Relaxed structures: SrHfO3/BiSc0.25Lu0.75O3 on BiSc0.25Lu0.75O3(001)

Each layer is strained to the substrate's lattice, and an alloy is one ordered cell. In a superlattice, the layers' middles were held while the interfaces relaxed.

Bulk SrHfO3, strained in its (001) plane, started from a⁻a⁻c⁺ tilts (SrHfO3), relaxed in r2SCAN:
{"group": "Pnma", "cell": {"a": 5.837, "b": 8.118, "c": 5.837}, "sites": [["Hf", "4a", 0, 0, 0], ["O", "4c", 0.0146, 0.25, 0.0718], ["O", "8d", 0.2229, 0.0374, 0.723], ["Sr", "4c", 0.0239, 0.75, 0.4944]]}

Bulk SrHfO3, strained in its (001) plane, started from a⁻a⁻c⁻ tilts (SrHfO3), relaxed in r2SCAN:
{"group": "Imma", "cell": {"a": 5.837, "b": 8.109, "c": 5.837}, "sites": [["Hf", "4a", 0, 0, 0], ["O", "4e", 0, 0.25, 0.9235], ["O", "8g", 0.25, 0.0409, 0.25], ["Sr", "4e", 0, 0.25, 0.4916]]}

Bulk BiSc0.25Lu0.75O3, strained in its (001) plane, started from a⁻a⁻c⁺ tilts (BiSc0.25Lu0.75O3), relaxed in r2SCAN:
{"group": "P-1", "cell": {"a": 5.837, "b": 5.837, "c": 8.235, "alpha": 90.09, "beta": 90.11, "gamma": 90.0}, "sites": [["Bi", "2i", 0.0323, 0.4916, 0.7535], ["Bi", "2i", 0.466, 0.9917, 0.2445], ["Lu", "1b", 0, 0, 0.5], ["Lu", "1e", 0.5, 0.5, 0], ["Lu", "1h", 0.5, 0.5, 0.5], ["O", "2i", 0.0382, 0.1304, 0.2434], ["O", "2i", 0.1799, 0.6752, 0.4355], ["O", "2i", 0.1823, 0.6885, 0.0616], ["O", "2i", 0.3086, 0.173, 0.9421], ["O", "2i", 0.3177, 0.1776, 0.5662], ["O", "2i", 0.4622, 0.6349, 0.7508], ["Sc", "1a", 0, 0, 0]]}

Bulk BiSc0.25Lu0.75O3, strained in its (001) plane, started from a⁻a⁻c⁻ tilts (BiSc0.25Lu0.75O3), relaxed in r2SCAN:
{"group": "P-1", "cell": {"a": 5.837, "b": 5.837, "c": 8.597, "alpha": 90.1, "beta": 90.36, "gamma": 90.0}, "sites": [["Bi", "2i", 0.071, 0.5008, 0.7156], ["Bi", "2i", 0.4221, 0.0003, 0.7918], ["Lu", "1b", 0, 0, 0.5], ["Lu", "1e", 0.5, 0.5, 0], ["Lu", "1h", 0.5, 0.5, 0.5], ["O", "2i", 0.0369, 0.9059, 0.7576], ["O", "2i", 0.1741, 0.6721, 0.4825], ["O", "2i", 0.2168, 0.2682, 0.9319], ["O", "2i", 0.2831, 0.2192, 0.5778], ["O", "2i", 0.3082, 0.8224, 0.0224], ["O", "2i", 0.4538, 0.5917, 0.7492], ["Sc", "1a", 0, 0, 0]]}

A superlattice of the two layers (11 Bi, 13 Hf, 8 Lu, 72 O, 3 Sc and 13 Sr atoms), relaxed in r2SCAN:
120
Lattice="5.837 0 0 0 5.837 0 -0.0348 -0.0444 49.0291" pbc="T T T"
O 4.026 1.166 0.444
O 4.682 4.025 0.413
O 0.737 0.223 2.03
Bi 5.76 2.715 1.957
O 2.198 3.095 2.01
Bi 2.955 5.684 1.963
O 3.975 1.064 3.523
O 4.814 3.958 3.546
Lu 2.926 2.911 4.097
Lu 5.832 5.822 4.11
O 1.907 4.776 4.632
O 1.048 1.836 4.66
Bi 2.856 0.173 6.201
O 3.703 2.678 6.174
Bi 0.045 3.095 6.207
O 5.062 5.599 6.227
O 1.807 4.758 7.727
O 0.998 1.786 7.758
Lu 2.906 2.902 8.235
Sc 5.824 5.821 8.235
O 4.005 1.047 8.742
O 4.814 4.019 8.711
O 0.745 0.203 10.239
Bi 5.773 2.7 10.248
O 2.115 3.119 10.287
Bi 2.952 5.628 10.265
O 3.923 1.027 11.821
O 4.782 3.959 11.807
Lu 2.9 2.894 12.352
Lu 5.818 5.813 12.352
O 1.017 1.829 12.897
O 1.876 4.761 12.883
Bi 2.847 0.16 14.439
O 3.684 2.669 14.417
Bi 0.026 3.089 14.456
O 5.054 5.585 14.465
O 0.987 1.765 15.989
O 1.793 4.74 15.96
Lu 2.895 2.885 16.467
Sc 5.811 5.804 16.466
O 3.984 1.026 16.979
O 4.809 3.996 16.953
O 0.725 0.176 18.462
Bi 5.774 2.696 18.499
O 2.093 3.104 18.508
Bi 2.918 5.609 18.473
O 3.79 0.914 20.135
O 4.743 3.895 20.081
Lu 2.869 2.861 20.609
Lu 5.763 5.807 20.585
O 1.042 1.728 21.118
O 1.537 4.477 21.224
Bi 0.166 3.197 22.569
Sr 2.793 0.171 22.695
O 3.463 2.73 22.7
O 5.227 5.569 22.7
O 1.242 1.588 24.319
O 1.521 4.454 24.334
Hf 5.743 -0.013 24.682
Hf 2.928 2.893 24.686
O 4.165 1.265 25.066
O 4.431 4.232 25.11
O 0.402 0.049 26.704
Sr 5.774 2.756 26.717
O 2.438 2.945 26.715
Sr 2.91 5.661 26.759
O 4.199 1.27 28.444
O 4.493 4.187 28.44
Hf 2.882 2.875 28.737
Hf 5.805 5.797 28.736
O 1.578 4.49 29.041
O 1.278 1.566 29.053
Sr 2.853 0.094 30.769
O 3.303 2.793 30.768
Sr -0.004 3.014 30.765
O 5.384 5.708 30.766
O 1.267 1.573 32.489
O 1.582 4.492 32.489
Hf 2.884 2.874 32.793
Hf 5.802 5.793 32.793
O 4.186 1.256 33.096
O 4.5 4.175 33.096
O 0.385 0.041 34.822
Sr 5.77 2.734 34.822
O 2.464 2.959 34.822
Sr 2.916 5.653 34.822
O 4.186 1.256 36.549
O 4.5 4.175 36.549
Hf 2.884 2.874 36.852
Hf 5.802 5.793 36.852
O 1.267 1.573 37.155
O 1.582 4.492 37.155
Sr 2.851 0.095 38.881
O 3.303 2.789 38.881
Sr -0.002 3.014 38.881
O 5.383 5.707 38.881
O 1.266 1.577 40.616
O 1.581 4.495 40.617
Hf 2.883 2.878 40.911
Hf 5.8 5.796 40.918
O 4.183 1.261 41.217
O 4.497 4.178 41.217
Sr 5.767 2.743 42.946
O 2.469 2.961 42.949
Sr 2.909 5.664 42.944
O 0.372 0.044 42.952
O 4.177 1.266 44.682
O 4.496 4.182 44.681
Hf 5.794 -0.026 44.999
Hf 2.878 2.89 44.971
O 1.261 1.591 45.277
O 1.584 4.504 45.277
Sr 2.861 0.136 46.972
O 3.317 2.77 47.028
Sr -0.021 3.07 46.98
O 5.364 5.686 47.02
O 1.186 1.672 48.672
O 1.703 4.572 48.681
Hf 2.8 2.877 49.012
Sc 0.038 5.785 49.007
